Relaxed crystal structures

PbCu2O2 (C2/c), relaxed in r2SCANh:
{"group": "C2/c", "cell": {"a": 8.155, "b": 8.372, "c": 5.98, "beta": 132.43}, "sites": [["Pb", "4e", 0, 0.3738, 0.25], ["Cu", "4a", 0, 0, 0], ["Cu", "4c", 0.25, 0.25, 0], ["O", "8f", 0.169, 0.1807, 0.2061]]}

Ag2PbO2 (C2/c), relaxed in r2SCAN:
{"group": "C2/c", "cell": {"a": 9.174, "b": 8.901, "c": 6.084, "beta": 134.66}, "sites": [["Ag", "4a", 0, 0, 0], ["Ag", "4c", 0.25, 0.25, 0], ["Pb", "4e", 0, 0.3811, 0.25], ["O", "8f", 0.1915, 0.4451, 0.1209]]}

Ag2HgO2 (P43212), relaxed in r2SCAN:
{"group": "P4_32_12", "cell": {"a": 6.222, "c": 8.371}, "sites": [["Ag", "8b", 0.0015, 0.2456, 0.1221], ["Hg", "4a", 0.7888, 0.7888, 0], ["O", "8b", 0.1233, 0.2519, 0.7334]]}

Cu2HgO2 (P43212), relaxed in r2SCAN:
{"group": "P4_32_12", "cell": {"a": 5.866, "c": 7.971}, "sites": [["Cu", "8b", -0.0071, 0.2438, 0.1202], ["Hg", "4a", 0.7952, 0.7952, 0], ["O", "8b", 0.1474, 0.2417, 0.7576]]}

Dy2O2Te (I4/mmm), relaxed in r2SCAN:
{"group": "I4/mmm", "cell": {"a": 3.911, "c": 12.439}, "sites": [["Dy", "4e", 0, 0, 0.3372], ["O", "4d", 0, 0.5, 0.25], ["Te", "2a", 0, 0, 0]]}
